Relaxed structures from a DFT study of an O vacancy near the interface of GeO2 on Ge(001)

They can include metastable forms and reference structures, such as a clean host or a free molecule. Learned potentials proposed many of the starting structures, and made any amorphous part.

A periodic cell (Ge124H6O62, charge -2), relaxed in r2SCAN:
192
Lattice="11.3532 0 0 0 11.3532 0 0.4811 -0.3806 28.5721" pbc="T T T"
O 5.026 4.843 0.131
H 4.434 9.184 0.101
O 5.891 0.441 0.575
O 3.188 2.826 0.844
O 8.596 8.224 0.844
H 11.144 5.434 1.071
Ge 7.25 1.327 1.298
Ge 2.058 7.424 1.303
Ge 9.777 9.466 1.344
Ge 1.979 1.646 1.419
Ge 4.308 4.032 1.525
Ge 10.179 4.354 1.55
Ge 3.885 9.135 1.509
Ge 7.436 7.09 1.62
Ge 0.223 8.384 2.667
Ge 3.073 11.166 2.68
Ge 8.631 11.182 2.682
Ge 0.197 2.744 2.756
Ge 5.941 2.76 2.812
Ge 2.964 5.63 2.769
Ge 5.755 8.332 2.875
Ge 8.723 5.589 3.021
Ge 4.499 1.243 4.146
Ge 10.097 1.256 4.108
Ge 1.544 9.876 4.15
Ge 1.57 4.185 4.2
Ge 7.202 9.844 4.184
Ge 7.269 4.143 4.319
Ge 4.42 6.891 4.301
Ge 10.215 7.037 4.258
Ge 3.046 2.718 5.533
Ge 8.73 2.683 5.611
Ge 2.981 8.418 5.585
Ge 8.698 8.453 5.579
Ge 0.144 11.251 5.601
Ge 5.836 5.525 5.727
Ge 0.21 5.579 5.681
Ge 5.864 11.248 5.658
Ge 1.596 1.33 6.979
Ge 10.121 4.135 7.042
Ge 7.293 7.016 7.02
Ge 4.418 9.817 7.027
Ge 7.301 1.301 7.064
Ge 4.411 4.09 7.081
Ge 1.619 7 7.076
Ge 10.089 9.841 7.053
Ge 3.002 -0.09 8.409
Ge 0.209 2.734 8.447
Ge 8.695 5.584 8.424
Ge 5.865 8.415 8.447
Ge 8.701 -0.1 8.501
Ge 5.872 2.71 8.474
Ge 3.031 5.569 8.487
Ge 0.17 8.412 8.458
Ge 1.611 9.839 9.846
Ge 4.418 1.299 9.862
Ge 10.149 1.323 9.89
Ge 1.6 4.147 9.904
Ge 7.286 4.18 9.851
Ge 4.469 6.993 9.89
Ge 10.098 6.983 9.876
Ge 7.261 9.83 9.905
Ge 0.221 -0.116 11.287
Ge 5.803 -0.111 11.296
Ge 3.043 2.728 11.312
Ge 8.735 2.799 11.254
Ge 5.876 5.563 11.303
Ge 11.52 5.577 11.296
Ge 8.69 8.404 11.311
Ge 3.048 8.452 11.271
Ge 7.235 1.4 12.582
Ge 1.61 7.026 12.649
Ge 1.649 1.269 12.731
Ge 4.449 4.167 12.744
Ge 7.262 6.982 12.741
Ge 10.153 9.823 12.7
Ge 10.127 4.168 12.759
Ge 4.406 9.847 12.788
Ge 8.654 -0.02 13.91
Ge 0.243 2.697 14.1
Ge 5.888 2.738 14.142
Ge 2.99 5.622 14.088
Ge 0.259 8.405 14.144
Ge 8.71 5.616 14.176
Ge 5.812 8.385 14.164
Ge 3.018 -0.095 14.29
Ge 7.339 9.878 15.342
Ge 10.094 1.259 15.4
Ge 1.654 4.139 15.499
Ge 7.291 4.171 15.576
Ge 4.294 7.036 15.623
Ge 10.208 6.979 15.583
Ge 4.554 1.297 15.654
Ge 1.58 9.8 15.746
Ge 9.19 8.953 16.602
Ge 8.978 2.894 16.815
Ge 10.908 10.774 16.764
Ge 6.042 -0.192 16.913
Ge 3.371 3.067 16.917
Ge 11.386 5.282 16.911
Ge 5.67 5.473 16.872
O 10.137 4.105 17.345
Ge 2.98 8.427 17.284
O 4.506 4.296 17.551
H 6.937 0.652 17.818
O 6.482 6.463 18.108
H 0.627 5.65 18.249
O 8.443 8.825 18.213
O 2.538 2.447 18.349
O 10.786 0.146 18.391
O 8.502 2.15 18.354
Ge 4.719 9.755 18.395
O 2.108 7.479 18.569
O 3.927 11.055 19.286
O 10.722 7.507 19.36
O 6.723 3.863 19.523
O 5.59 8.766 19.581
Ge 6.376 7.213 19.7
Ge 9.22 8.364 19.712
O 1.1 9.766 19.737
Ge 1.006 8.018 19.843
Ge 8.229 2.995 19.858
Ge 2.554 2.918 20.036
Ge 11.045 10.787 19.963
O 9.581 4.01 20.243
O 1.052 3.729 20.347
O 3.816 4.08 20.311
O 7.97 7.401 20.442
O 9.697 9.821 20.565
Ge 5.482 4.378 20.674
O 5.527 6.116 20.762
Ge 3.893 0.207 20.956
O 11.373 0.764 20.999
O 2.729 1.506 21.031
O 7.997 1.874 21.173
O 5.511 0.779 21.292
Ge 10.964 3.94 21.316
O 1.378 7.547 21.466
O 10.938 5.511 22.001
O 3.391 10.269 21.975
Ge 6.521 1.916 22.134
O 5.916 3.567 22.165
O 5.464 8.339 22.452
O 10.783 2.823 22.643
Ge 11.22 1.133 22.703
Ge 0.481 6.774 22.809
Ge 4.348 9.424 23.201
O 9.99 0.104 23.33
Ge 6.108 6.946 23.52
O 3.52 2.718 23.617
O 10.586 7.659 23.625
O 1.297 0.925 23.681
O 6.932 1.493 23.754
H 3.796 3.621 23.835
O 4.51 6.057 23.932
O 1.704 6.181 23.898
O 5.003 10.779 24.127
O 3.115 8.636 24.157
Ge 9.273 6.613 24.49
Ge 6.525 0.043 24.648
Ge 2.207 2.116 24.592
Ge 3.155 6.927 24.571
O 7.919 10.333 24.649
Ge 9.501 -0.29 24.972
O 1.195 3.444 25.032
O 5.996 8.117 24.983
O 10.425 5.374 25.216
O 10.575 9.828 25.562
H 9.436 0.917 25.883
O 2.931 1.26 25.93
O 8.752 7.625 25.982
Ge 11.42 4.276 26.066
O 6.365 0.621 26.299
O 3.051 6.796 26.329
Ge 7.07 7.936 26.321
O 1.754 9.983 26.671
O 10.472 2.983 26.834
Ge 11.492 9.365 26.945
Ge 2.673 0.03 27.114
O 11.709 7.644 27.115
O 6.38 6.538 27.165
O 1.042 5.003 27.356
O 6.833 9.334 27.398
Ge 1.75 6.613 27.483
Ge 5.95 10.836 27.549
O 8.129 4.299 27.644
O 4.202 10.73 27.641
Ge 9.398 3.213 28.204
Ge 6.962 5.419 28.354
O 10.746 9.933 28.438
O 1.778 0.705 28.468
O 8.658 1.631 28.524

A periodic cell (Ge124H6O62, charge +2), relaxed in HSE06:
192
Lattice="11.3532 0 0 0 11.3532 0 0.4811 -0.3806 28.5721" pbc="T T T"
O 4.942 4.873 0.02
H 4.343 9.112 0.053
O 6.275 11.151 0.356
O 3.1 2.805 0.753
O 8.585 8.203 0.766
H 11.074 5.355 0.988
Ge 7.219 1.101 1.172
Ge 1.925 1.637 1.412
Ge 4.258 3.993 1.403
Ge 2.024 7.481 1.405
Ge 9.738 9.411 1.385
Ge 7.382 7.08 1.494
Ge 3.879 9.179 1.501
Ge 10.126 4.303 1.558
Ge 5.862 2.626 2.646
Ge 2.941 5.565 2.726
Ge 0.136 8.349 2.731
Ge 8.607 11.147 2.698
Ge 2.993 11.166 2.697
Ge 0.15 2.713 2.761
Ge 5.729 8.302 2.832
Ge 8.623 5.56 2.95
Ge 4.449 1.221 4.128
Ge 10.064 1.228 4.112
Ge 7.185 4.049 4.198
Ge 1.523 4.164 4.186
Ge 1.496 9.846 4.164
Ge 7.164 9.803 4.173
Ge 4.375 6.868 4.256
Ge 10.116 6.967 4.258
Ge 2.997 2.698 5.524
Ge 8.66 2.66 5.571
Ge 2.941 8.386 5.574
Ge 8.637 8.415 5.584
Ge 5.816 11.221 5.636
Ge 11.445 11.222 5.613
Ge 0.146 5.541 5.669
Ge 5.781 5.456 5.655
Ge 1.541 1.316 6.974
Ge 7.241 1.287 7.042
Ge 10.047 4.107 7.023
Ge 7.22 6.968 6.987
Ge 4.363 9.803 7.014
Ge 4.355 4.077 7.064
Ge 1.553 6.983 7.054
Ge 10.027 9.817 7.052
Ge 2.946 -0.102 8.404
Ge 11.49 2.717 8.437
Ge 8.631 5.564 8.413
Ge 5.802 8.39 8.426
Ge 8.635 -0.112 8.487
Ge 5.81 2.696 8.463
Ge 2.962 5.551 8.47
Ge 11.464 8.395 8.452
Ge 7.217 4.172 9.845
Ge 1.544 9.835 9.836
Ge 4.351 1.299 9.86
Ge 10.073 1.317 9.884
Ge 1.529 4.138 9.892
Ge 4.396 6.986 9.873
Ge 10.032 6.975 9.868
Ge 7.191 9.824 9.889
Ge 5.737 -0.107 11.295
Ge 11.502 -0.117 11.277
Ge 2.973 2.733 11.314
Ge 8.656 2.794 11.258
Ge 5.8 5.561 11.294
Ge 11.457 5.571 11.292
Ge 2.981 8.447 11.26
Ge 8.621 8.404 11.3
Ge 7.143 1.424 12.603
Ge 1.553 7.027 12.646
Ge 1.57 1.275 12.722
Ge 7.184 6.99 12.726
Ge 10.075 9.836 12.689
Ge 4.374 4.185 12.755
Ge 10.053 4.174 12.753
Ge 4.336 9.85 12.778
Ge 8.575 -0.003 13.907
Ge 11.521 2.709 14.097
Ge 2.936 5.648 14.121
Ge 11.539 8.414 14.116
Ge 5.797 2.777 14.186
Ge 8.629 5.633 14.161
Ge 5.748 8.399 14.161
Ge 2.941 -0.09 14.272
Ge 7.256 9.906 15.345
Ge 9.996 1.295 15.395
Ge 1.563 4.168 15.501
Ge 10.128 7.009 15.547
Ge 7.218 4.239 15.618
Ge 4.437 1.313 15.667
Ge 4.247 7.091 15.67
Ge 1.495 9.811 15.714
Ge 9.113 8.976 16.59
Ge 10.845 10.815 16.728
Ge 8.893 2.939 16.829
Ge 5.974 -0.137 16.914
Ge 3.267 3.103 16.932
Ge 11.287 5.319 16.892
Ge 5.592 5.53 16.983
Ge 2.909 8.487 17.293
O 10.038 4.158 17.351
O 4.51 4.237 17.504
H 6.87 0.712 17.815
H 0.533 5.726 18.221
O 8.359 8.713 18.21
O 10.891 0.252 18.336
O 8.374 2.256 18.399
Ge 4.62 9.868 18.422
O 2.49 2.733 18.489
O 6.065 6.337 18.558
O 2.079 7.499 18.593
O 3.888 -0.157 19.344
O 10.672 7.567 19.468
Ge 9.221 8.52 19.706
O 5.473 8.891 19.682
O 1.119 9.792 19.744
O 6.961 4.175 19.8
Ge 6.397 7.45 19.816
Ge 0.975 8.061 19.824
Ge 8.352 3.085 19.914
Ge 11.138 10.907 19.896
Ge 2.725 3.285 20.11
O 9.846 3.911 20.183
O 4.026 4.465 20.326
O 9.716 10.019 20.445
O 7.955 7.673 20.576
O 1.315 4.126 20.679
Ge 5.652 4.539 20.874
Ge 3.944 0.448 20.957
O 11.609 0.827 20.959
O 3.007 1.893 21.11
O 8.067 2.011 21.259
O 5.601 0.783 21.406
Ge 11.082 4.013 21.39
O 5.899 6.312 21.366
O 1.314 7.602 21.48
O 3.301 10.598 22.045
O 10.786 5.548 22.145
Ge 6.592 1.975 22.189
O 5.925 3.601 22.306
O 5.341 8.645 22.456
Ge 11.387 1.163 22.652
O 10.92 2.841 22.663
Ge 0.468 6.772 22.762
Ge 5.751 7.082 23.059
O 10.196 0.055 23.222
Ge 4.176 9.703 23.224
O 1.418 0.973 23.69
O 3.626 2.756 23.747
O 6.937 1.555 23.821
O 4.462 6.221 23.839
O 10.768 7.71 23.829
O 1.691 6.186 23.863
O 3.072 8.711 24.136
H 4.104 3.463 24.187
O 7.054 7.245 24.186
O 5.032 10.751 24.304
O 7.985 10.384 24.446
Ge 3.054 7.014 24.539
Ge 6.593 0.071 24.65
Ge 2.291 2.127 24.655
Ge 9.54 -0.214 24.813
O 1.26 3.451 25.096
O 10.484 5.357 25.39
Ge 10.381 7.083 25.41
O 10.5 9.898 25.607
H 9.454 1.03 25.669
Ge 7.19 7.596 25.929
O 2.967 1.266 25.998
Ge 11.498 4.169 26.187
O 8.923 7.636 26.155
O 6.517 0.491 26.334
O 3.034 6.821 26.265
O 6.386 9.031 26.547
O 11.657 7.679 26.642
O 1.807 9.979 26.608
O 6.478 6.262 26.768
O 10.496 2.93 26.878
Ge 11.531 9.503 26.92
Ge 2.74 0.012 27.151
O 1.072 5.053 27.387
Ge 5.995 10.555 27.377
Ge 1.801 6.637 27.508
O 8.094 4.153 27.647
O 4.274 10.722 27.64
Ge 9.358 3.09 28.243
Ge 6.926 5.342 28.211
O 1.772 0.589 28.473
O 8.655 1.488 28.461
O 10.912 9.79 28.489

A periodic cell (Ge124H6O62, charge +1, net moment 1 μB), relaxed in HSE06:
192
Lattice="11.3532 0 0 0 11.3532 0 0.4811 -0.3806 28.5721" pbc="T T T"
O 5.005 4.871 0.069
H 4.362 9.171 0.078
O 6.007 0.243 0.54
O 3.16 2.828 0.792
O 8.608 8.219 0.819
H 11.114 5.43 1.064
Ge 7.237 1.282 1.294
Ge 1.958 1.662 1.401
Ge 2.028 7.513 1.4
Ge 9.752 9.448 1.406
Ge 4.286 4.034 1.454
Ge 3.89 9.201 1.517
Ge 10.164 4.355 1.589
Ge 7.414 7.103 1.575
Ge 2.947 5.611 2.736
Ge 0.16 8.393 2.748
Ge 3.025 11.197 2.7
Ge 8.614 11.191 2.706
Ge 0.182 2.737 2.762
Ge 5.897 2.744 2.762
Ge 5.741 8.337 2.861
Ge 8.669 5.594 3.009
Ge 4.475 1.255 4.144
Ge 10.088 1.257 4.116
Ge 1.55 4.187 4.194
Ge 7.184 9.839 4.187
Ge 1.526 9.886 4.174
Ge 7.225 4.125 4.286
Ge 4.389 6.896 4.273
Ge 10.162 7.008 4.288
Ge 3.019 2.722 5.535
Ge 8.695 2.683 5.596
Ge 2.959 8.415 5.583
Ge 8.661 8.448 5.593
Ge 0.113 11.251 5.619
Ge 5.796 5.513 5.699
Ge 0.18 5.562 5.684
Ge 5.836 11.248 5.65
Ge 1.565 1.339 6.978
Ge 10.081 4.128 7.036
Ge 7.247 7.008 7.007
Ge 4.388 9.821 7.02
Ge 7.269 1.305 7.052
Ge 4.378 4.098 7.074
Ge 1.584 7.002 7.065
Ge 10.054 9.841 7.057
Ge 2.966 -0.089 8.401
Ge 0.165 2.73 8.444
Ge 8.653 5.581 8.412
Ge 5.825 8.412 8.437
Ge 8.659 -0.1 8.494
Ge 5.834 2.71 8.464
Ge 2.987 5.566 8.478
Ge 11.484 8.408 8.452
Ge 7.243 4.182 9.84
Ge 1.567 9.843 9.831
Ge 4.377 1.304 9.851
Ge 10.104 1.324 9.882
Ge 1.557 4.146 9.892
Ge 4.424 6.995 9.874
Ge 10.053 6.984 9.863
Ge 7.219 9.83 9.891
Ge 8.682 2.795 11.243
Ge 5.758 -0.112 11.28
Ge 11.525 -0.119 11.273
Ge 2.999 2.73 11.302
Ge 5.825 5.562 11.288
Ge 11.473 5.572 11.277
Ge 8.643 8.403 11.299
Ge 3.001 8.451 11.252
Ge 7.178 1.404 12.57
Ge 1.567 7.024 12.622
Ge 1.6 1.269 12.709
Ge 4.402 4.172 12.735
Ge 10.078 4.17 12.735
Ge 7.207 6.986 12.721
Ge 10.1 9.828 12.685
Ge 4.359 9.848 12.765
Ge 8.598 -0.013 13.896
Ge 5.831 2.738 14.136
Ge 11.544 2.7 14.072
Ge 2.945 5.633 14.075
Ge 8.649 5.611 14.145
Ge 5.761 8.391 14.146
Ge 11.56 8.399 14.106
Ge 2.965 -0.099 14.261
Ge 7.276 9.892 15.326
Ge 10.038 1.276 15.375
Ge 1.59 4.153 15.467
Ge 10.147 6.985 15.531
Ge 4.479 1.299 15.638
Ge 7.245 4.174 15.562
Ge 4.252 7.05 15.616
Ge 1.526 9.791 15.698
Ge 9.142 8.961 16.556
Ge 10.866 10.779 16.704
Ge 8.941 2.912 16.808
Ge 5.988 -0.165 16.903
Ge 3.293 3.081 16.889
Ge 11.321 5.301 16.869
Ge 5.621 5.472 16.859
O 10.085 4.13 17.338
Ge 2.93 8.448 17.26
O 4.468 4.275 17.493
H 6.887 0.69 17.796
H 0.58 5.719 18.186
O 6.404 6.388 18.175
O 8.419 8.792 18.176
O 10.821 0.147 18.336
O 8.479 2.179 18.361
O 2.463 2.557 18.365
Ge 4.659 9.784 18.383
O 2.074 7.508 18.571
O 3.88 11.059 19.328
O 10.685 7.529 19.427
O 5.508 8.749 19.549
O 6.711 3.884 19.556
Ge 6.363 7.248 19.686
Ge 9.192 8.427 19.686
Ge 0.972 8.044 19.823
O 1.085 9.78 19.798
Ge 8.22 3.02 19.853
Ge 11.048 10.832 19.915
Ge 2.549 3.06 20.024
O 9.569 4.034 20.268
O 3.822 4.222 20.281
O 1.087 3.895 20.459
O 7.93 7.512 20.456
O 9.676 9.898 20.502
Ge 5.486 4.426 20.683
Ge 3.869 0.308 20.945
O 11.426 0.812 20.938
O 5.653 6.159 20.901
O 2.784 1.661 21.027
O 7.977 1.925 21.189
Ge 10.939 3.987 21.334
O 5.499 0.765 21.366
O 1.337 7.558 21.465
Ge 6.503 1.954 22.129
O 10.841 5.527 22.127
O 3.323 10.454 22.066
O 5.869 3.588 22.17
O 5.316 8.422 22.389
Ge 11.282 1.164 22.634
O 10.811 2.839 22.638
Ge 0.528 6.732 22.772
Ge 4.268 9.546 23.201
O 10.109 0.066 23.258
Ge 5.954 7.025 23.289
O 3.562 2.721 23.63
O 1.319 0.974 23.67
O 6.876 1.549 23.765
O 10.809 7.673 23.834
H 3.936 3.559 23.921
O 1.749 6.149 23.871
O 4.548 6.116 23.935
O 3.134 8.646 24.183
O 5.069 10.67 24.268
Ge 2.257 2.112 24.59
Ge 3.147 6.944 24.554
O 7.98 10.437 24.602
Ge 6.558 0.096 24.656
O 6.533 7.989 24.673
Ge 9.545 -0.18 24.885
O 1.279 3.452 25.102
O 10.506 5.355 25.402
Ge 10.399 7.082 25.421
O 10.51 9.894 25.621
H 9.551 1.06 25.752
O 2.964 1.241 25.915
Ge 11.525 4.175 26.194
O 8.952 7.613 26.18
Ge 7.209 7.829 26.242
O 6.436 0.603 26.324
O 3.049 6.783 26.297
O 1.807 9.984 26.635
O 11.675 7.676 26.667
O 10.519 2.945 26.902
Ge 11.538 9.497 26.932
O 6.507 6.416 26.966
Ge 2.744 0.033 27.116
O 6.781 9.225 27.204
O 1.073 5.05 27.42
Ge 1.813 6.634 27.514
Ge 6.003 10.767 27.508
O 4.258 10.696 27.591
O 8.151 4.242 27.666
Ge 9.399 3.165 28.265
Ge 6.972 5.384 28.304
O 1.807 0.666 28.442
O 8.673 1.581 28.535
O 10.926 9.805 28.504

A periodic cell (Ge124H6O62), relaxed in HSE06:
192
Lattice="11.3532 0 0 0 11.3532 0 0.4811 -0.3806 28.5721" pbc="T T T"
O 5.032 4.852 0.099
H 4.36 9.198 0.078
O 5.905 0.405 0.542
O 3.163 2.833 0.812
O 8.632 8.2 0.842
H 11.131 5.441 1.085
Ge 7.218 1.319 1.3
Ge 1.968 1.652 1.396
Ge 2.007 7.513 1.364
Ge 9.759 9.451 1.409
Ge 4.288 4.038 1.476
Ge 3.881 9.19 1.512
Ge 10.173 4.363 1.59
Ge 7.431 7.094 1.602
Ge 2.936 5.628 2.726
Ge 3.037 11.193 2.701
Ge 8.596 11.194 2.689
Ge 0.187 2.733 2.754
Ge 5.902 2.765 2.795
Ge 0.17 8.402 2.752
Ge 5.742 8.336 2.858
Ge 8.69 5.595 3.031
Ge 10.081 1.257 4.104
Ge 4.48 1.256 4.152
Ge 1.554 4.188 4.187
Ge 7.182 9.841 4.185
Ge 1.532 9.893 4.178
Ge 7.236 4.138 4.309
Ge 4.386 6.899 4.27
Ge 10.18 7.016 4.298
Ge 3.022 2.725 5.534
Ge 8.702 2.682 5.601
Ge 2.963 8.418 5.585
Ge 8.666 8.451 5.592
Ge 0.111 11.256 5.613
Ge 5.796 5.524 5.705
Ge 0.192 5.561 5.688
Ge 5.841 11.249 5.655
Ge 1.565 1.341 6.975
Ge 10.089 4.129 7.038
Ge 7.25 7.015 7.009
Ge 4.393 9.821 7.023
Ge 7.275 1.304 7.056
Ge 4.382 4.099 7.075
Ge 1.593 7.002 7.068
Ge 10.058 9.844 7.056
Ge 2.968 -0.088 8.398
Ge 0.171 2.731 8.446
Ge 8.657 5.582 8.41
Ge 5.831 8.415 8.441
Ge 8.665 -0.1 8.498
Ge 5.839 2.71 8.465
Ge 2.995 5.566 8.483
Ge 11.489 8.408 8.451
Ge 4.382 1.302 9.85
Ge 7.25 4.18 9.839
Ge 1.575 9.841 9.829
Ge 10.111 1.323 9.884
Ge 1.564 4.145 9.895
Ge 4.433 6.994 9.877
Ge 10.057 6.984 9.861
Ge 7.226 9.829 9.896
Ge 8.689 2.794 11.244
Ge 5.763 -0.113 11.281
Ge 11.533 -0.121 11.273
Ge 3.005 2.726 11.303
Ge 5.835 5.561 11.288
Ge 11.476 5.571 11.276
Ge 3.007 8.449 11.253
Ge 8.65 8.401 11.302
Ge 7.186 1.4 12.569
Ge 1.57 7.022 12.62
Ge 1.608 1.265 12.711
Ge 4.409 4.169 12.73
Ge 10.086 4.167 12.737
Ge 7.216 6.982 12.724
Ge 10.112 9.825 12.686
Ge 4.366 9.846 12.767
Ge 8.609 -0.018 13.894
Ge 5.838 2.734 14.13
Ge 11.551 2.694 14.076
Ge 2.946 5.626 14.067
Ge 8.659 5.606 14.149
Ge 5.765 8.383 14.146
Ge 11.572 8.399 14.11
Ge 2.973 -0.102 14.266
Ge 7.289 9.883 15.318
Ge 10.047 1.269 15.38
Ge 1.605 4.142 15.469
Ge 10.161 6.98 15.533
Ge 4.492 1.298 15.636
Ge 7.25 4.165 15.557
Ge 4.251 7.037 15.606
Ge 1.541 9.785 15.71
Ge 9.156 8.956 16.551
Ge 10.875 10.771 16.709
Ge 8.944 2.906 16.808
Ge 5.629 5.469 16.845
Ge 6 -0.174 16.888
Ge 3.304 3.069 16.901
Ge 11.337 5.294 16.867
O 10.087 4.133 17.313
Ge 2.946 8.434 17.27
O 4.477 4.272 17.488
H 6.902 0.686 17.773
O 6.432 6.46 18.078
H 0.595 5.703 18.186
O 8.452 8.821 18.172
O 10.794 0.115 18.345
O 2.452 2.513 18.346
O 8.493 2.181 18.358
Ge 4.684 9.778 18.375
O 2.083 7.494 18.567
O 3.91 11.069 19.287
O 10.702 7.505 19.397
O 6.746 3.914 19.533
O 5.57 8.775 19.523
Ge 6.353 7.229 19.655
Ge 9.199 8.382 19.68
Ge 0.981 8.024 19.83
O 1.083 9.761 19.772
Ge 8.235 3.032 19.853
Ge 11.036 10.796 19.926
Ge 2.545 2.967 20.029
O 3.838 4.093 20.249
O 9.601 4.028 20.256
O 7.943 7.428 20.396
O 1.093 3.824 20.456
O 9.685 9.841 20.522
Ge 5.483 4.415 20.655
O 5.507 6.147 20.728
Ge 3.892 0.241 20.943
O 11.403 0.781 20.942
O 2.751 1.556 21.018
O 7.989 1.923 21.172
O 5.506 0.793 21.305
Ge 10.956 3.971 21.343
O 1.337 7.55 21.47
O 3.402 10.317 21.987
Ge 6.509 1.954 22.112
O 5.89 3.589 22.139
O 10.894 5.508 22.133
O 5.465 8.344 22.444
Ge 11.287 1.146 22.639
O 10.798 2.816 22.638
Ge 0.561 6.725 22.805
Ge 4.366 9.437 23.169
O 10.124 0.043 23.27
Ge 6.216 6.927 23.429
O 3.554 2.777 23.628
O 1.339 0.978 23.657
O 6.904 1.527 23.737
O 10.798 7.668 23.827
H 3.877 3.651 23.884
O 1.76 6.165 23.921
O 4.591 6.069 23.977
O 3.149 8.629 24.141
O 5.016 10.754 24.152
Ge 3.234 6.932 24.546
Ge 6.524 0.072 24.613
Ge 2.258 2.136 24.576
O 7.952 10.413 24.58
Ge 9.503 -0.186 24.878
O 6.192 8.14 24.911
O 1.234 3.449 25.076
O 10.461 5.365 25.417
Ge 10.329 7.093 25.401
O 10.453 9.896 25.648
H 9.494 1.061 25.732
O 2.946 1.283 25.927
O 8.864 7.617 26.118
Ge 11.508 4.194 26.175
O 6.421 0.593 26.285
O 3.041 6.841 26.316
Ge 7.123 7.919 26.306
O 1.775 10.007 26.604
O 11.621 7.679 26.672
O 10.522 2.955 26.907
Ge 11.518 9.496 26.924
Ge 2.742 0.032 27.086
O 6.488 6.493 27.093
O 1.062 5.058 27.409
O 6.889 9.298 27.39
Ge 1.786 6.652 27.478
O 4.252 10.674 27.548
Ge 6 10.802 27.515
O 8.161 4.265 27.673
Ge 9.406 3.184 28.262
Ge 6.983 5.393 28.337
O 1.827 0.652 28.442
O 10.95 9.802 28.519
O 8.684 1.602 28.558
